Relaxed point defects in Nb4Ta4NiBeSi2 (P4)

Each is one defect in a periodic cell, named by the atoms that it adds and removes. Nearby atoms may have rearranged, and its site needn't be the most stable one. Unless it was free, the lattice is the bulk crystal's, which may come from another functional.

One Ta vacancy (Be4Nb16Ni4Si8Ta15), relaxed in r2SCAN:
47
Lattice="0 0 9.994 -6.1412 -6.1412 -4.997 6.1412 -6.1412 4.997" pbc="T T T"
Ta -4.188 -7.038 -1.265
Ta -2.035 -5.213 -1.288
Nb -0.965 -10.164 1.221
Nb 0.937 -8.182 1.232
Nb -4.253 -5.265 1.186
Nb -0.945 -4.083 1.225
Nb -2.086 -7.049 1.276
Nb 0.953 -2.043 1.268
Be 0.023 -12.197 2.388
Be -0.015 -6.156 2.49
Si -3.066 -3.093 2.477
Ni 1.155 -10.231 3.664
Ta -0.862 -8.286 3.701
Ta 2.046 -7.073 3.73
Ta -2.039 -5.19 3.738
Ta 0.934 -4.114 3.709
Ta -0.903 -1.944 3.738
Ta -4.09 -7.103 3.753
Ta 4.104 -5.18 3.771
Si 3.004 -9.255 4.98
Si -3.038 -9.239 4.989
Ni -0.01 -6.167 4.957
Ni -6.129 -6.135 5.004
Si 3.032 -3.033 4.987
Nb -0.895 -10.33 6.232
Nb -2.048 -7.079 6.217
Nb -4.067 -5.184 6.229
Nb 2.042 -5.205 6.232
Nb 0.893 -1.966 6.24
Nb 0.903 -8.21 6.26
Nb 4.086 -7.078 6.262
Nb -0.925 -4.08 6.257
Si -3.047 -9.211 7.481
Be -0.005 -6.147 7.475
Si 3.054 -3.073 7.487
Be -0.004 -0.016 7.661
Ta -0.944 -8.171 8.743
Ta 2.018 -7.096 8.712
Ta 4.136 -5.217 8.71
Ta 0.945 -4.118 8.738
Ta 0.972 -10.256 8.751
Ta -0.986 -2.061 8.768
Si 3.112 -9.169 9.986
Ni -0.014 -6.134 9.972
Nb 4.212 -7.024 11.217
Nb 2.064 -5.229 11.244
Si 3.056 -9.19 12.471

One Nb vacancy (Be4Nb15Ni4Si8Ta16), relaxed in r2SCAN:
47
Lattice="0 0 9.994 -6.1412 -6.1412 -4.997 6.1412 -6.1412 4.997" pbc="T T T"
Si -3.085 -3.095 -2.474
Ta -4.103 -7.069 -1.247
Ta -1.917 -5.243 -1.223
Ni -0.01 -12.265 0.025
Si -3.042 -9.189 0.014
Si -3.04 -3.115 0.014
Nb -0.865 -10.128 1.3
Ni 1.165 -8.152 1.343
Nb -2.01 -7.059 1.275
Nb -4.099 -5.201 1.289
Nb -0.893 -4.164 1.256
Nb 0.922 -2.056 1.287
Be 0.016 -6.217 2.613
Ta -2.033 -5.192 3.741
Ta 0.963 -4.123 3.744
Ta 0.945 -10.272 3.761
Ta -0.968 -8.233 3.779
Ta -4.126 -7.085 3.764
Ta 2.052 -7.115 3.766
Ta 4.115 -5.196 3.788
Ta -0.955 -2.039 3.779
Ni 0.008 -6.154 4.979
Nb 0.95 -8.2 6.25
Nb -2.066 -7.087 6.234
Nb -0.975 -4.062 6.234
Nb -0.943 -10.239 6.253
Nb 4.076 -7.088 6.261
Nb -4.073 -5.218 6.27
Nb 2.071 -5.195 6.253
Nb 0.933 -2.051 6.259
Be -0.004 -6.133 7.342
Si -3.051 -9.217 7.51
Si 3.07 -9.191 7.52
Be 6.125 -6.133 7.489
Si 3.054 -3.064 7.505
Ta 0.916 -10.244 8.747
Ta 4.084 -5.222 8.716
Ta 0.907 -4.19 8.746
Ta -0.945 -2.036 8.739
Ta -0.915 -8.084 8.764
Ta 1.878 -7.037 8.813
Si 3.009 -9.171 10.017
Ni 6.125 -6.153 10.003
Si 3.032 -3.106 10.007
Nb 1.955 -5.259 11.249
Nb 4.068 -7.055 11.286
Be 6.132 -6.139 12.5

One Ni vacancy (Be4Nb16Ni3Si8Ta16), relaxed in r2SCAN:
47
Lattice="0 0 9.994 -6.1412 -6.1412 -4.997 6.1412 -6.1412 4.997" pbc="T T T"
Ta -4.092 -7.102 -1.227
Ta -2.023 -5.197 -1.242
Si -3.033 -3.035 0.001
Nb -2.049 -7.079 1.247
Nb -4.068 -5.189 1.239
Nb -0.888 -10.326 1.25
Nb 0.914 -8.209 1.272
Nb -0.914 -4.073 1.272
Nb 0.888 -1.956 1.25
Si -3.054 -9.203 2.497
Be 0 -6.141 2.491
Si 3.054 -3.079 2.497
Be 0 0 2.678
Ta -4.196 -7.051 3.733
Ta 2.041 -7.073 3.726
Ta -2.041 -5.209 3.726
Ta 4.196 -5.232 3.733
Ta 0.961 -10.233 3.77
Ta -0.944 -8.164 3.755
Ta 0.944 -4.118 3.755
Ta -0.961 -2.049 3.77
Si -3.106 -9.174 4.998
Ni 0 -6.141 4.989
Si 3.106 -3.108 4.998
Ni 0 0 4.995
Nb -0.953 -10.209 6.236
Nb 0.937 -8.19 6.244
Nb 4.185 -7.029 6.247
Nb -4.185 -5.253 6.247
Nb -0.937 -4.092 6.244
Nb 0.953 -2.073 6.236
Nb -2.068 -7.056 6.269
Nb 2.068 -5.227 6.269
Be 0 0 7.324
Si 3.062 -9.195 7.494
Be 0 -6.141 7.488
Si -3.062 -3.087 7.494
Ta 0.909 -10.337 8.73
Ta -0.932 -8.182 8.723
Ta 0.932 -4.1 8.723
Ta -0.909 -1.946 8.73
Ta 2.023 -7.085 8.752
Ta 4.092 -5.18 8.767
Si 3.033 -9.247 9.995
Ni 0 -6.141 9.986
Nb 4.068 -7.094 11.233
Nb 2.049 -5.204 11.241

One Be vacancy (Be3Nb16Ni4Si8Ta16), relaxed in r2SCAN:
47
Lattice="0 0 9.994 -6.1412 -6.1412 -4.997 6.1412 -6.1412 4.997" pbc="T T T"
Si -3.1 -3.099 -2.494
Ta -4.164 -7.057 -1.239
Ta -2.036 -5.208 -1.24
Si -3.059 -9.205 0.008
Nb -0.896 -10.285 1.263
Nb 0.917 -8.205 1.252
Nb -2.05 -7.074 1.272
Nb -4.071 -5.19 1.276
Nb -0.917 -4.077 1.252
Nb 0.896 -1.997 1.263
Be 0 -6.141 2.496
Si -3.041 -3.042 2.503
Si 3.042 -3.041 2.503
Ta -4.096 -7.102 3.729
Ta 2.023 -7.086 3.739
Ta -2.023 -5.196 3.739
Ta 4.096 -5.18 3.729
Ta 0.916 -10.305 3.758
Ta -0.934 -8.177 3.757
Ta 0.934 -4.105 3.757
Ta -0.916 -1.977 3.758
Si 3.064 -9.2 5.005
Ni 0 -6.141 4.993
Si -3.064 -3.082 5.005
Ni 0 0 5.089
Nb -2.064 -7.058 6.249
Nb 2.064 -5.224 6.249
Nb -0.951 -10.212 6.273
Nb 0.933 -8.191 6.269
Nb 4.144 -7.038 6.26
Nb -4.144 -5.245 6.26
Nb -0.933 -4.091 6.269
Nb 0.951 -2.07 6.273
Be 0 -6.141 7.493
Si 3.099 -3.1 7.5
Be 0 0 7.491
Ta 0.961 -10.237 8.726
Ta -0.945 -8.165 8.736
Ta 0.945 -4.118 8.736
Ta -0.961 -2.045 8.726
Ta 2.036 -7.075 8.754
Ta 4.164 -5.225 8.755
Ni 0 0 9.885
Ni 0 -6.141 9.99
Si 3.059 -3.077 10.002
Nb 4.071 -7.093 11.27
Nb 2.05 -5.208 11.266

One Si vacancy (Be4Nb16Ni4Si7Ta16), relaxed in r2SCAN:
47
Lattice="0 0 9.994 -6.1412 -6.1412 -4.997 6.1412 -6.1412 4.997" pbc="T T T"
Be -6.132 -6.132 -2.507
Ta -2.038 -5.167 -1.261
Ta -4.109 -7.075 -1.248
Ni -0.009 -6.147 -0.004
Si -3.071 -3.071 -0.03
Nb -0.923 -10.223 1.25
Nb 0.96 -8.208 1.276
Nb -2.055 -7.066 1.258
Nb -4.085 -5.212 1.269
Nb -0.929 -4.085 1.269
Nb 0.925 -2.055 1.258
Be 0.01 -6.15 2.49
Si -3.071 -3.071 2.504
Si 3.071 -3.071 2.499
Ta 0.974 -10.244 3.736
Ta -0.934 -8.173 3.749
Ta -4.115 -7.079 3.747
Ta 2.038 -7.115 3.736
Ta -2.029 -5.2 3.742
Ta 4.109 -5.207 3.749
Ta 0.938 -4.115 3.747
Ta -0.941 -2.029 3.742
Ni -0.006 -12.274 4.993
Ni 0.009 -6.135 4.993
Si -3.071 -3.071 5.037
Si 3.071 -3.071 4.999
Nb -2.059 -7.064 6.247
Nb 0.923 -2.059 6.247
Nb -0.925 -10.227 6.255
Nb 0.929 -8.197 6.266
Nb 4.085 -7.07 6.266
Nb -4.074 -5.182 6.273
Nb 2.055 -5.216 6.255
Nb -0.96 -4.074 6.273
Be -0.01 -6.132 7.487
Si 3.071 -3.071 7.496
Be -0.009 -0.01 7.487
Ta 0.941 -10.254 8.739
Ta -0.938 -8.168 8.744
Ta 2.029 -7.082 8.739
Ta 4.115 -5.203 8.744
Ta 0.934 -4.109 8.746
Ta -0.974 -2.038 8.733
Si 3.071 -3.071 9.996
Ni 0.006 -0.009 9.99
Nb 2.059 -5.218 11.244
Nb 4.074 -7.101 11.27
